Relaxed surfaces of WN2 (P63/mmc)

Miller indices refer to the conventional cell with roughly a = 2.9 Å, c = 7.7 Å. A slab's termination, or an adsorbate's site, needn't be the most stable one. Unless it was free, the lattice is the bulk crystal's, which may come from another functional.

A (0001) slab (8 N and 4 W atoms), relaxed in r2SCAN:
12
Lattice="2.9158 0 0 -1.4579 2.5252 0 0 0 28.8327" pbc="T T F"
N 0 0 7.504
W 0 1.683 8.555
N 0 0 9.845
N 0 0 11.242
W 1.458 0.842 12.48
N 0 0 13.716
N 0 0 15.117
W 0 1.683 16.353
N 0 0 17.59
N 0 0 18.987
W 1.458 0.842 20.278
N 0 0 21.329
